Relaxed structures from a DFT study of Si on N's site in GaN (P63mc)

They can include metastable forms, forms that only their symmetry keeps from distorting, and reference structures, such as a clean host or a free molecule. Many lattices were held, and may come from another functional. Learned potentials proposed many of the starting structures, and made any amorphous part.

A supercell with the defect (78 Ga, 77 N and 1 Si atoms, charge -1), relaxed in r2SCAN:
156
Lattice="11.1438 -2.7574 5.1846 -1.592 -8.2721 10.3692 6.3679 -5.5148 -10.3692" pbc="T T T"
N 7.959 -6.452 -8.452
Ga 6.368 -7.344 -7.781
N 4.723 -4.623 -5.945
N 9.554 -7.354 -5.819
N 12.73 -7.358 -5.842
N 6.367 -7.335 -5.826
Ga 6.364 -9.171 -5.182
Ga 4.771 -6.41 -5.186
Ga 7.965 -6.415 -5.181
Ga 11.146 -6.435 -5.188
N 15.93 -9.2 -3.272
Si 6.365 -3.677 -3.25
N 6.358 -9.171 -3.233
N 9.574 -9.221 -3.242
N 12.748 -9.188 -3.242
N 4.702 -6.52 -3.237
N 8.024 -6.521 -3.232
N 11.166 -6.442 -3.231
N 3.063 -3.687 -3.233
Ga 15.902 -7.361 -2.675
Ga 4.775 -10.104 -2.604
Ga 7.951 -10.081 -2.608
Ga 11.162 -10.109 -2.593
Ga 14.344 -10.089 -2.596
Ga 9.594 -7.4 -2.591
Ga 12.752 -7.355 -2.595
Ga 6.361 -7.318 -2.601
Ga 4.577 -4.702 -2.505
Ga 8.154 -4.701 -2.503
N 4.776 -10.103 -0.651
N 7.963 -10.096 -0.657
N 6.372 -12.867 -0.65
N 11.147 -10.111 -0.639
N 14.326 -10.106 -0.645
N 3.164 -7.361 -0.639
N 9.56 -7.367 -0.635
N 12.733 -7.355 -0.645
N 6.363 -7.337 -0.643
N 11.171 -4.599 -0.629
N 3.191 -1.843 -0.641
N 4.71 -4.629 -0.546
N 8.024 -4.627 -0.544
Ga 6.366 -3.678 -0.07
Ga 4.779 -11.945 -0.021
Ga 7.962 -11.931 -0.021
Ga 11.145 -11.947 0.002
Ga 14.332 -11.938 0
Ga 6.374 -9.177 -0.028
Ga 9.556 -9.197 0.005
Ga 12.737 -9.189 0.001
Ga 4.76 -6.458 0.03
Ga 7.967 -6.458 0.029
Ga 11.145 -6.439 0.002
Ga 14.341 -6.448 0.001
Ga 3.153 -3.671 0.033
Ga 1.592 -0.928 -0.027
N 14.305 -11.984 1.948
N 4.783 -11.942 1.926
N 7.975 -11.935 1.92
N 3.179 -9.179 1.921
N 6.388 -9.178 1.916
N 6.361 -3.681 1.92
N 9.533 -14.698 1.973
N 11.135 -11.955 1.953
N 9.542 -9.197 1.958
N 12.707 -9.204 1.956
N 4.768 -6.45 1.975
N 1.589 -6.427 1.959
N 7.944 -6.446 1.975
N 11.092 -6.436 1.952
N 3.169 -3.671 1.979
N 9.562 -3.669 1.977
Ga 6.396 -12.882 2.515
Ga 4.784 -10.075 2.517
Ga 9.544 -12.863 2.6
Ga 12.719 -12.882 2.591
Ga 14.281 -10.159 2.593
Ga 7.95 -10.113 2.594
Ga 11.124 -10.12 2.599
Ga 3.174 -7.355 2.6
Ga 6.359 -7.359 2.606
Ga 9.525 -7.362 2.605
Ga 12.662 -7.362 2.6
Ga 1.583 -4.592 2.604
Ga 4.776 -4.596 2.574
Ga 7.95 -4.592 2.566
Ga 11.149 -4.6 2.588
Ga 6.357 -1.851 2.569
Ga 3.174 -1.835 2.605
N 6.427 -12.898 4.429
N 4.781 -10.041 4.43
N 14.328 -15.623 4.544
N 9.559 -12.866 4.548
N 12.728 -12.868 4.534
N 1.613 -10.117 4.548
N 3.176 -7.343 4.548
N 4.779 -4.595 4.533
N 7.956 -4.594 4.525
N 11.145 -4.606 4.535
N 7.949 -10.116 4.55
N 11.133 -10.112 4.552
N 9.542 -7.359 4.556
N 12.712 -7.356 4.555
N 6.368 -7.348 4.552
N 1.585 -4.586 4.552
Ga 4.779 -11.946 4.92
Ga 12.723 -14.705 5.159
Ga 7.95 -11.962 5.191
Ga 11.145 -11.95 5.191
Ga 14.315 -11.953 5.167
Ga 3.206 -9.19 5.189
Ga 6.353 -9.193 5.194
Ga 9.538 -9.198 5.198
Ga 12.725 -9.192 5.192
Ga 1.587 -6.425 5.184
Ga 4.774 -6.431 5.18
Ga 7.954 -6.427 5.182
Ga 11.129 -6.437 5.195
Ga 3.189 -3.677 5.177
Ga 6.368 -3.678 5.172
Ga 9.551 -3.686 5.155
N 12.726 -14.695 7.101
N 8.078 -11.957 7.142
N 11.193 -11.944 7.14
N 9.554 -9.19 7.149
N 3.138 -9.087 7.136
N 6.421 -9.091 7.143
N 1.566 -6.394 7.132
N 4.784 -6.419 7.136
N 7.986 -6.396 7.133
N 11.142 -6.43 7.145
Ga 9.625 -12.876 7.785
Ga 12.766 -12.872 7.778
Ga 1.612 -10.121 7.771
Ga 7.948 -10.12 7.779
Ga 11.144 -10.11 7.779
Ga 0 -7.352 7.766
Ga 3.16 -7.287 7.773
Ga 6.399 -7.292 7.78
Ga 9.551 -7.349 7.777
Ga 4.778 -9.888 7.864
N 7.961 -10.11 9.739
N 11.146 -10.113 9.733
N 3.181 -7.334 9.726
N 6.375 -7.337 9.735
N 9.554 -7.347 9.732
N 4.775 -10.039 9.822
Ga 11.169 -11.954 10.378
Ga 7.994 -11.943 10.401
Ga 3.164 -9.167 10.396
Ga 6.386 -9.173 10.398
Ga 9.555 -9.188 10.365
N 11.148 -11.949 12.328
N 6.37 -9.199 12.343
N 9.552 -9.188 12.319
Ga 7.964 -10.106 12.967
